Relaxed structures: Fm-3m Cu(100) on Pm-3m HoMg(100)

9 cells of Cu(100) on 4 of HoMg(100), with [01-1] along [010]; the film is strained by −0.6% and −0.6% in the plane and +0.8% along its normal. The learned potential PET-MAD placed the film on the substrate, for up to three pairs of terminations. DFT then relaxed up to 6 Å on each side of the interface, with the rest of the substrate held and the rest of the film rigid, and the same atoms of each slab alone.

The interface (Cu63Ho16Mg16), relaxed in r2SCAN+rVV10:
95
Lattice="7.5273 0 0 0 7.5273 0 0 0 40.32" pbc="T T F"
Mg 1.881 1.882 7.004
Mg 5.645 1.882 7.004
Mg 1.881 5.645 7.004
Mg 5.645 5.645 7.004
Ho 3.762 0 8.978
Ho 7.525 0 8.978
Ho 3.762 3.763 8.978
Ho 7.525 3.763 8.978
Mg 1.883 1.881 10.905
Mg 5.647 1.881 10.905
Mg 1.883 5.645 10.905
Mg 5.647 5.645 10.905
Ho 0 0 12.798
Ho 3.764 0 12.798
Ho 0 3.764 12.798
Ho 3.764 3.764 12.798
Mg 1.882 1.882 14.68
Mg 5.646 1.882 14.68
Mg 1.882 5.646 14.68
Mg 5.646 5.646 14.68
Ho 3.755 0.007 16.541
Ho 7.518 0.008 16.525
Ho 3.756 3.77 16.548
Ho 7.519 3.771 16.541
Mg 1.846 1.879 18.43
Mg 5.646 1.878 18.421
Mg 1.847 5.678 18.434
Mg 5.645 5.679 18.429
Ho 3.756 3.769 20.314
Ho 7.48 0.041 20.425
Ho 3.762 0.052 20.378
Ho 7.465 3.765 20.378
Cu 5.227 2.318 22.308
Cu 2.554 2.319 22.423
Cu 5.226 4.994 22.406
Cu 2.558 4.988 22.508
Cu 0.139 2.35 22.721
Cu 5.186 7.409 22.722
Cu 0.142 4.983 22.768
Cu 2.556 7.406 22.774
Cu 0.119 7.421 22.981
Cu 3.9 3.647 24.202
Cu 3.884 1.196 24.379
Cu 1.422 3.655 24.412
Cu 6.349 3.657 24.374
Cu 3.886 6.123 24.411
Cu 1.404 1.189 24.536
Cu 6.345 1.197 24.503
Cu 6.351 6.134 24.531
Cu 1.4 6.141 24.564
Cu 0.109 2.429 26.242
Cu 2.658 2.43 26.23
Cu 5.11 2.433 26.224
Cu 0.11 4.889 26.248
Cu 2.657 4.886 26.233
Cu 5.112 4.884 26.229
Cu 2.652 7.431 26.25
Cu 5.113 7.432 26.242
Cu 0.107 7.433 26.263
Cu 1.371 1.153 28.051
Cu 3.88 1.153 28.051
Cu 6.389 1.153 28.051
Cu 1.371 3.662 28.051
Cu 3.88 3.662 28.051
Cu 6.389 3.662 28.051
Cu 1.371 6.171 28.051
Cu 3.88 6.171 28.051
Cu 6.389 6.171 28.051
Cu 0.117 2.408 29.82
Cu 2.626 2.408 29.82
Cu 5.135 2.408 29.82
Cu 0.117 4.917 29.82
Cu 2.626 4.917 29.82
Cu 5.135 4.917 29.82
Cu 0.117 7.426 29.82
Cu 2.626 7.426 29.82
Cu 5.135 7.426 29.82
Cu 1.37 1.151 31.611
Cu 3.879 1.151 31.611
Cu 6.388 1.151 31.611
Cu 1.37 3.66 31.611
Cu 3.879 3.66 31.611
Cu 6.388 3.66 31.611
Cu 1.37 6.17 31.611
Cu 3.879 6.17 31.611
Cu 6.388 6.17 31.611
Cu 0.116 2.406 33.343
Cu 2.625 2.406 33.343
Cu 5.135 2.406 33.343
Cu 0.116 4.915 33.343
Cu 2.625 4.915 33.343
Cu 5.135 4.915 33.343
Cu 0.116 7.424 33.343
Cu 2.625 7.424 33.343
Cu 5.135 7.424 33.343

The strained slab of Fm-3m Cu(100) alone (Cu63), relaxed in r2SCAN+rVV10:
63
Lattice="7.5273 0 0 0 7.5273 0 0 0 24" pbc="T T F"
Cu 0.096 2.423 6.653
Cu 2.606 2.422 6.653
Cu 5.114 2.423 6.653
Cu 0.098 4.933 6.653
Cu 2.607 4.931 6.653
Cu 5.116 4.932 6.653
Cu 0.095 7.442 6.653
Cu 2.603 7.44 6.653
Cu 5.113 7.441 6.653
Cu 1.35 1.168 8.395
Cu 3.859 1.168 8.395
Cu 6.368 1.169 8.395
Cu 1.352 3.677 8.395
Cu 3.861 3.677 8.395
Cu 6.37 3.678 8.395
Cu 1.351 6.186 8.395
Cu 3.86 6.186 8.395
Cu 6.369 6.187 8.395
Cu 0.096 2.423 10.191
Cu 2.605 2.423 10.191
Cu 5.115 2.423 10.191
Cu 0.097 4.932 10.191
Cu 2.606 4.932 10.191
Cu 5.115 4.932 10.191
Cu 0.096 7.441 10.191
Cu 2.605 7.441 10.191
Cu 5.114 7.441 10.191
Cu 1.351 1.168 12.002
Cu 3.86 1.168 12.002
Cu 6.369 1.168 12.002
Cu 1.351 3.677 12.002
Cu 3.86 3.677 12.002
Cu 6.369 3.677 12.002
Cu 1.351 6.187 12.002
Cu 3.86 6.187 12.002
Cu 6.369 6.187 12.002
Cu 0.097 2.424 13.771
Cu 2.606 2.424 13.771
Cu 5.115 2.424 13.771
Cu 0.097 4.933 13.771
Cu 2.606 4.933 13.771
Cu 5.115 4.933 13.771
Cu 0.097 7.442 13.771
Cu 2.606 7.442 13.771
Cu 5.115 7.442 13.771
Cu 1.35 1.167 15.561
Cu 3.859 1.167 15.561
Cu 6.369 1.167 15.561
Cu 1.35 3.676 15.561
Cu 3.859 3.676 15.561
Cu 6.369 3.676 15.561
Cu 1.35 6.185 15.561
Cu 3.859 6.185 15.561
Cu 6.369 6.185 15.561
Cu 0.097 2.422 17.293
Cu 2.606 2.422 17.293
Cu 5.115 2.422 17.293
Cu 0.097 4.931 17.293
Cu 2.606 4.931 17.293
Cu 5.115 4.931 17.293
Cu 0.097 7.44 17.293
Cu 2.606 7.44 17.293
Cu 5.115 7.44 17.293

The interface (Cu63Ho16Mg16), relaxed in r2SCAN+rVV10:
95
Lattice="7.5273 0 0 0 7.5273 0 0 0 40.32" pbc="T T F"
Ho 3.761 0.002 7.386
Ho 7.524 0.002 7.386
Ho 3.761 3.766 7.386
Ho 7.524 3.766 7.386
Mg 1.881 1.885 9.241
Mg 5.645 1.885 9.241
Mg 1.881 5.649 9.241
Mg 5.645 5.649 9.241
Ho 3.758 0.002 11.158
Ho 7.522 0.002 11.158
Ho 3.758 3.766 11.158
Ho 7.522 3.766 11.158
Mg 1.882 1.882 13.077
Mg 5.646 1.882 13.077
Mg 1.882 5.646 13.077
Mg 5.646 5.646 13.077
Ho 0 0 14.959
Ho 3.764 0 14.959
Ho 0 3.764 14.959
Ho 3.764 3.764 14.959
Mg 1.699 2.063 16.928
Mg 5.824 2.063 16.927
Mg 1.699 5.464 16.928
Mg 5.824 5.464 16.927
Ho 3.761 0 18.175
Ho 7.522 0 18.735
Ho 3.76 3.764 18.738
Ho 7.521 3.764 19.551
Mg 2.267 1.491 20.393
Mg 5.248 1.49 20.395
Mg 2.266 6.037 20.393
Mg 5.248 6.037 20.395
Cu 3.754 0 22.167
Cu 1.195 0.002 22.295
Cu 3.755 2.559 22.296
Cu 3.752 4.97 22.296
Cu 6.311 7.526 22.299
Cu 1.192 2.565 22.357
Cu 6.317 2.562 22.36
Cu 1.188 4.967 22.358
Cu 6.314 4.963 22.361
Cu 2.511 1.244 24.056
Cu 4.996 1.242 24.057
Cu 7.518 1.256 24.118
Cu 2.497 3.765 24.117
Cu 5.007 3.763 24.118
Cu 2.509 6.286 24.056
Cu 4.994 6.284 24.057
Cu 7.516 6.273 24.118
Cu 7.517 3.764 24.196
Cu 1.251 0.001 25.885
Cu 3.752 0 25.888
Cu 6.254 0 25.886
Cu 1.258 2.495 25.903
Cu 3.752 2.502 25.886
Cu 6.247 2.495 25.903
Cu 1.258 5.033 25.903
Cu 3.752 5.026 25.886
Cu 6.247 5.033 25.903
Cu 2.498 1.255 27.69
Cu 5.007 1.255 27.69
Cu 7.516 1.255 27.69
Cu 2.498 3.764 27.69
Cu 5.007 3.764 27.69
Cu 7.516 3.764 27.69
Cu 2.498 6.273 27.69
Cu 5.007 6.273 27.69
Cu 7.516 6.273 27.69
Cu 1.244 0.001 29.459
Cu 3.753 0.001 29.459
Cu 6.262 0.001 29.459
Cu 1.244 2.51 29.459
Cu 3.753 2.51 29.459
Cu 6.262 2.51 29.459
Cu 1.244 5.02 29.459
Cu 3.753 5.02 29.459
Cu 6.262 5.02 29.459
Cu 2.497 1.254 31.249
Cu 5.006 1.254 31.249
Cu 7.515 1.254 31.249
Cu 2.497 3.763 31.249
Cu 5.006 3.763 31.249
Cu 7.515 3.763 31.249
Cu 2.497 6.272 31.249
Cu 5.006 6.272 31.249
Cu 7.515 6.272 31.249
Cu 1.243 2.508 32.982
Cu 3.753 2.508 32.982
Cu 6.262 2.508 32.982
Cu 1.243 5.017 32.982
Cu 3.753 5.017 32.982
Cu 6.262 5.017 32.982
Cu 1.243 7.527 32.982
Cu 3.753 7.527 32.982
Cu 6.262 7.527 32.982
